Relaxed surfaces of Pt3V (Pm-3m)

Miller indices refer to the conventional cell with roughly a = 3.9 Å. A slab's termination, or an adsorbate's site, needn't be the most stable one. Unless it was free, the lattice is the bulk crystal's, which may come from another functional.

A (111) slab (12 Pt and 4 V atoms, net moment 3.7 μB), relaxed in RPBE:
16
Lattice="5.5762 0 0 2.7881 4.8292 0 0 0 21.3895" pbc="T T F"
Pt 1.424 0.822 7.271
Pt 4.152 0.822 7.271
Pt 2.788 3.185 7.271
V 5.576 3.219 7.4
V 2.788 1.61 9.348
Pt 5.576 1.603 9.571
Pt 4.176 4.028 9.571
Pt 6.976 4.028 9.571
Pt 2.788 0.007 11.818
Pt 1.4 2.411 11.818
Pt 4.176 2.411 11.818
V 0 0 12.041
V 5.576 3.219 13.989
Pt 1.364 0.788 14.118
Pt 4.212 0.788 14.118
Pt 2.788 3.254 14.118

A (111) slab with H added as an adsorbate (1 H, 36 Pt and 12 V atoms, net moment 11.6 μB), relaxed in RPBE with the first 24 atoms held:
49
Lattice="8.3644 4.8292 0 0 9.6583 0 0 0 21.3895" pbc="T T F"
Pt 1.424 0.822 6.021
Pt 2.788 3.185 6.021
Pt 1.364 5.651 6.021
Pt 4.212 5.651 6.021
Pt 6.94 5.651 6.021
Pt 0 8.014 6.021
Pt 5.576 8.014 6.021
Pt 4.152 10.48 6.021
Pt 7 10.48 6.021
V 0 3.219 6.15
V 5.576 3.219 6.15
V 2.788 8.049 6.15
V 2.788 1.61 8.098
V 0 6.439 8.098
V 5.576 6.439 8.098
Pt 0 1.603 8.321
Pt 1.4 4.028 8.321
Pt 4.176 4.028 8.321
Pt 6.976 4.028 8.321
Pt 2.788 6.432 8.321
Pt 1.388 8.857 8.321
Pt 4.188 8.857 8.321
Pt 6.965 8.857 8.321
Pt 5.576 11.261 8.321
Pt 1.395 2.404 10.575
Pt 4.171 2.407 10.56
Pt 0 4.826 10.56
Pt 5.595 4.827 10.584
Pt 1.392 7.227 10.563
Pt 4.194 7.237 10.56
Pt 6.97 7.234 10.575
Pt 2.77 9.656 10.584
Pt 6.972 12.056 10.563
V 2.789 4.819 10.783
V 0 9.641 10.775
V 5.576 9.649 10.783
V 0 3.264 12.746
V 2.794 8.032 12.736
V 5.57 12.861 12.736
Pt 0 8.048 12.849
Pt 2.803 3.254 12.867
Pt 1.424 5.602 12.868
Pt 4.145 5.625 12.865
Pt 6.962 5.594 12.9
Pt 5.561 8.083 12.867
Pt 1.403 10.423 12.9
Pt 6.941 10.432 12.868
Pt 4.22 10.454 12.865
H 0 1.275 13.909

A (111) slab with H added as an adsorbate (1 H, 36 Pt and 12 V atoms, net moment 11.6 μB), relaxed in RPBE with the first 24 atoms held:
49
Lattice="8.3644 4.8292 0 0 9.6583 0 0 0 21.3895" pbc="T T F"
Pt 1.424 0.822 6.021
Pt 2.788 3.185 6.021
Pt 1.364 5.651 6.021
Pt 4.212 5.651 6.021
Pt 6.94 5.651 6.021
Pt 0 8.014 6.021
Pt 5.576 8.014 6.021
Pt 4.152 10.48 6.021
Pt 7 10.48 6.021
V 0 3.219 6.15
V 5.576 3.219 6.15
V 2.788 8.049 6.15
V 2.788 1.61 8.098
V 0 6.439 8.098
V 5.576 6.439 8.098
Pt 0 1.603 8.321
Pt 1.4 4.028 8.321
Pt 4.176 4.028 8.321
Pt 6.976 4.028 8.321
Pt 2.788 6.432 8.321
Pt 1.388 8.857 8.321
Pt 4.188 8.857 8.321
Pt 6.965 8.857 8.321
Pt 5.576 11.261 8.321
Pt 1.362 2.375 10.594
Pt 4.147 2.394 10.55
Pt 5.556 4.826 10.568
Pt 1.376 7.223 10.56
Pt 4.173 7.247 10.569
Pt 6.944 7.238 10.56
Pt 2.736 9.649 10.599
Pt 8.363 9.648 10.569
Pt 6.958 12.057 10.569
V 8.337 14.47 10.748
V 2.774 4.816 10.781
V 5.559 9.652 10.78
V 2.798 8.033 12.74
V 8.359 8.06 12.742
V 5.559 12.867 12.737
Pt 6.985 5.609 12.837
Pt 8.353 12.902 12.838
Pt 2.789 3.257 12.864
Pt 1.421 5.618 12.867
Pt 4.144 5.623 12.863
Pt 5.575 8.079 12.866
Pt 4.218 10.445 12.863
Pt 6.943 10.435 12.863
Pt 1.402 0.814 12.961
H 1.13 10.276 14.504

A (111) slab with H added as an adsorbate (1 H, 36 Pt and 12 V atoms, net moment 11.7 μB), relaxed in RPBE with the first 24 atoms held:
49
Lattice="8.3644 4.8292 0 0 9.6583 0 0 0 21.3895" pbc="T T F"
Pt 1.424 0.822 6.021
Pt 2.788 3.185 6.021
Pt 1.364 5.651 6.021
Pt 4.212 5.651 6.021
Pt 6.94 5.651 6.021
Pt 0 8.014 6.021
Pt 5.576 8.014 6.021
Pt 4.152 10.48 6.021
Pt 7 10.48 6.021
V 0 3.219 6.15
V 5.576 3.219 6.15
V 2.788 8.049 6.15
V 2.788 1.61 8.098
V 0 6.439 8.098
V 5.576 6.439 8.098
Pt 0 1.603 8.321
Pt 1.4 4.028 8.321
Pt 4.176 4.028 8.321
Pt 6.976 4.028 8.321
Pt 2.788 6.432 8.321
Pt 1.388 8.857 8.321
Pt 4.188 8.857 8.321
Pt 6.965 8.857 8.321
Pt 5.576 11.261 8.321
Pt 1.398 2.407 10.572
Pt 4.178 2.412 10.564
Pt 0 4.834 10.564
Pt 5.581 4.836 10.572
Pt 1.386 7.244 10.572
Pt 4.187 7.241 10.564
Pt 6.967 7.236 10.572
Pt 2.784 9.665 10.572
Pt 6.978 12.074 10.572
V 0 0 10.764
V 2.788 4.829 10.782
V 5.576 9.658 10.782
V 5.546 3.202 12.733
V 0 3.254 12.733
V 2.818 8.031 12.733
Pt 1.385 0.8 12.898
Pt 2.788 3.255 12.867
Pt 1.425 5.616 12.867
Pt 4.151 5.616 12.867
Pt 6.979 5.629 12.898
Pt 0 8.059 12.898
Pt 5.576 8.084 12.867
Pt 4.213 10.445 12.867
Pt 6.939 10.446 12.867
H 0 0 13.904

A (111) slab with CO added as an adsorbate (1 C, 1 O, 36 Pt and 12 V atoms, net moment 9.5 μB), relaxed in RPBE with the first 24 atoms held:
50
Lattice="8.3644 4.8292 0 0 9.6583 0 0 0 21.3895" pbc="T T F"
Pt 1.424 0.822 6.021
Pt 2.788 3.185 6.021
Pt 1.364 5.651 6.021
Pt 4.212 5.651 6.021
Pt 6.94 5.651 6.021
Pt 0 8.014 6.021
Pt 5.576 8.014 6.021
Pt 4.152 10.48 6.021
Pt 7 10.48 6.021
V 0 3.219 6.15
V 5.576 3.219 6.15
V 2.788 8.049 6.15
V 2.788 1.61 8.098
V 0 6.439 8.098
V 5.576 6.439 8.098
Pt 0 1.603 8.321
Pt 1.4 4.028 8.321
Pt 4.176 4.028 8.321
Pt 6.976 4.028 8.321
Pt 2.788 6.432 8.321
Pt 1.388 8.857 8.321
Pt 4.188 8.857 8.321
Pt 6.965 8.857 8.321
Pt 5.576 11.261 8.321
Pt 1.396 2.414 10.564
Pt 4.172 2.414 10.564
Pt 0 4.832 10.565
Pt 5.581 4.839 10.564
Pt 1.388 7.235 10.564
Pt 4.192 7.244 10.564
Pt 6.968 7.243 10.565
Pt 2.783 9.668 10.564
Pt 6.976 12.065 10.564
V 2.792 4.831 10.77
V 0 9.655 10.77
V 5.573 9.661 10.771
V 0 3.22 12.828
V 5.576 3.22 12.754
V 2.788 8.049 12.754
Pt 2.795 3.251 12.852
Pt 1.424 5.625 12.853
Pt 4.155 5.619 12.858
Pt 6.993 5.613 12.852
Pt 0 8.081 12.858
Pt 5.57 8.08 12.853
Pt 1.371 10.443 12.853
Pt 4.209 10.447 12.858
Pt 6.94 10.455 12.853
C 0 3.22 14.828
O 0.001 3.222 15.983
